Relaxed structures: P63/mmc MoS2(0001) on Pbcm PbO(100)

6 cells of MoS2(0001) on 2 of PbO(100), with [1-100] along [010]; the film is strained by +0.1% and −0.8% in the plane and +0.8% along its normal. The learned potential PET-MAD placed the film on the substrate, for up to three pairs of terminations. DFT then relaxed up to 6 Å on each side of the interface, with the rest of the substrate held and the rest of the film rigid, and the same atoms of each slab alone.

The interface (24 Mo, 32 O, 32 Pb and 48 S atoms), relaxed in r2SCAN+rVV10:
136
Lattice="0 5.5022 0 -9.448 0 0 0 0 60.48" pbc="T T F"
Pb -5.893 2.788 7.427
Pb -1.169 2.788 7.427
Pb -8.255 5.42 7.425
Pb -3.531 5.42 7.425
O -8.254 3.232 7.99
O -3.53 3.232 7.99
O -5.893 4.978 7.989
O -1.169 4.978 7.989
O -8.256 0.485 9.58
O -3.532 0.485 9.58
O -5.891 2.225 9.583
O -1.167 2.225 9.583
Pb -5.891 0.038 10.144
Pb -1.167 0.038 10.144
Pb -8.252 2.67 10.148
Pb -3.528 2.67 10.148
Pb -5.905 2.809 13.356
Pb -1.181 2.809 13.356
Pb -8.267 5.444 13.356
Pb -3.543 5.444 13.356
O -8.267 3.254 13.926
O -3.543 3.254 13.926
O -5.905 4.999 13.926
O -1.181 4.999 13.926
O -8.267 0.503 15.518
O -3.543 0.503 15.518
O -5.905 2.248 15.518
O -1.181 2.248 15.518
Pb -5.905 0.058 16.088
Pb -1.181 0.058 16.088
Pb -8.267 2.693 16.088
Pb -3.543 2.693 16.088
Pb -5.905 2.809 19.271
Pb -1.181 2.809 19.271
Pb -8.267 5.444 19.271
Pb -3.543 5.444 19.271
O -8.267 3.254 19.841
O -3.543 3.254 19.841
O -5.905 4.999 19.841
O -1.181 4.999 19.841
O -8.267 0.503 21.433
O -3.543 0.503 21.433
O -5.905 2.248 21.433
O -1.181 2.248 21.433
Pb -5.905 0.058 22.003
Pb -1.181 0.058 22.003
Pb -8.267 2.693 22.003
Pb -3.543 2.693 22.003
Pb -3.552 5.489 25.25
Pb -5.913 2.856 25.25
Pb -1.19 2.858 25.251
Pb -8.276 5.481 25.255
O -8.274 3.3 25.822
O -3.551 3.308 25.816
O -5.912 5.038 25.821
O -1.19 5.04 25.822
O -8.274 0.539 27.41
O -3.551 0.557 27.405
O -5.91 2.294 27.406
O -1.19 2.297 27.406
Pb -5.911 0.105 27.974
Pb -1.193 0.11 27.976
Pb -8.275 2.726 27.975
Pb -3.552 2.748 27.973
S -6.584 1.445 31.333
S -3.432 1.431 31.331
S -0.282 1.442 31.332
S -8.156 4.201 31.338
S -5.005 4.185 31.334
S -1.86 4.183 31.334
Mo -8.157 0.525 32.896
Mo -5.008 0.517 32.892
Mo -1.857 0.516 32.892
Mo -6.582 3.274 32.895
Mo -3.433 3.266 32.895
Mo -0.283 3.273 32.894
S -6.58 1.442 34.453
S -3.433 1.434 34.452
S -0.285 1.441 34.453
S -8.157 4.194 34.455
S -5.006 4.19 34.454
S -1.859 4.189 34.454
S -8.156 0.515 37.566
S -5.007 0.515 37.566
S -1.858 0.515 37.566
S -6.582 3.266 37.566
S -3.432 3.266 37.566
S -0.283 3.266 37.566
Mo -6.582 1.434 39.125
Mo -3.433 1.434 39.125
Mo -0.283 1.434 39.125
Mo -8.156 4.185 39.125
Mo -5.007 4.185 39.125
Mo -1.858 4.185 39.125
S -8.156 0.515 40.684
S -5.007 0.515 40.684
S -1.857 0.515 40.684
S -6.582 3.266 40.684
S -3.432 3.266 40.684
S -0.283 3.266 40.684
S -6.579 1.432 43.8
S -3.429 1.432 43.8
S -0.28 1.432 43.8
S -8.153 4.183 43.8
S -5.004 4.183 43.8
S -1.855 4.183 43.8
Mo -8.153 0.513 45.359
Mo -5.004 0.513 45.359
Mo -1.855 0.513 45.359
Mo -6.579 3.264 45.359
Mo -3.429 3.264 45.359
Mo -0.28 3.264 45.359
S -6.579 1.432 46.918
S -3.429 1.432 46.918
S -0.28 1.432 46.918
S -8.153 4.183 46.918
S -5.004 4.183 46.918
S -1.855 4.183 46.918
S -8.157 0.52 49.968
S -5.008 0.52 49.968
S -1.859 0.52 49.968
S -6.583 3.271 49.968
S -3.433 3.271 49.968
S -0.284 3.271 49.968
Mo -6.583 1.438 51.527
Mo -3.434 1.438 51.527
Mo -0.284 1.438 51.527
Mo -8.158 4.189 51.527
Mo -5.008 4.189 51.527
Mo -1.859 4.189 51.527
S -8.156 0.519 53.085
S -5.007 0.519 53.085
S -1.858 0.519 53.085
S -6.582 3.271 53.085
S -3.433 3.271 53.085
S -0.283 3.271 53.085

The strained slab of P63/mmc MoS2(0001) alone (24 Mo and 48 S atoms), relaxed in r2SCAN+rVV10:
72
Lattice="0 5.5022 0 -9.448 0 0 0 0 35.84" pbc="T T F"
S -6.58 1.448 7.077
S -3.431 1.447 7.077
S -0.282 1.448 7.077
S -8.155 4.199 7.077
S -5.006 4.198 7.076
S -1.856 4.199 7.077
Mo -8.156 0.527 8.635
Mo -5.006 0.527 8.634
Mo -1.857 0.527 8.635
Mo -6.581 3.279 8.635
Mo -3.432 3.278 8.634
Mo -0.282 3.278 8.635
S -6.58 1.449 10.193
S -3.431 1.449 10.193
S -0.282 1.448 10.193
S -8.155 4.2 10.193
S -5.005 4.2 10.193
S -1.856 4.2 10.193
S -8.157 0.531 13.245
S -5.007 0.531 13.245
S -1.858 0.531 13.245
S -6.582 3.282 13.245
S -3.433 3.282 13.245
S -0.283 3.282 13.245
Mo -6.582 1.45 14.804
Mo -3.433 1.45 14.804
Mo -0.283 1.45 14.804
Mo -8.157 4.201 14.804
Mo -5.007 4.201 14.804
Mo -1.858 4.201 14.804
S -8.156 0.531 16.363
S -5.007 0.531 16.363
S -1.858 0.531 16.363
S -6.582 3.282 16.363
S -3.433 3.282 16.363
S -0.283 3.282 16.363
S -6.579 1.448 19.478
S -3.43 1.448 19.478
S -0.28 1.448 19.478
S -8.154 4.199 19.478
S -5.004 4.199 19.478
S -1.855 4.199 19.478
Mo -8.153 0.529 21.037
Mo -5.004 0.529 21.037
Mo -1.855 0.529 21.037
Mo -6.579 3.28 21.037
Mo -3.429 3.28 21.037
Mo -0.28 3.28 21.037
S -6.579 1.448 22.596
S -3.429 1.448 22.596
S -0.28 1.448 22.596
S -8.153 4.199 22.596
S -5.004 4.199 22.596
S -1.855 4.199 22.596
S -8.158 0.536 25.647
S -5.008 0.536 25.647
S -1.859 0.536 25.647
S -6.583 3.287 25.647
S -3.433 3.287 25.647
S -0.284 3.287 25.647
Mo -6.583 1.454 27.205
Mo -3.434 1.454 27.205
Mo -0.285 1.454 27.205
Mo -8.158 4.205 27.205
Mo -5.009 4.205 27.205
Mo -1.859 4.205 27.205
S -8.157 0.535 28.764
S -5.008 0.535 28.764
S -1.858 0.535 28.764
S -6.582 3.287 28.764
S -3.433 3.287 28.764
S -0.283 3.287 28.764
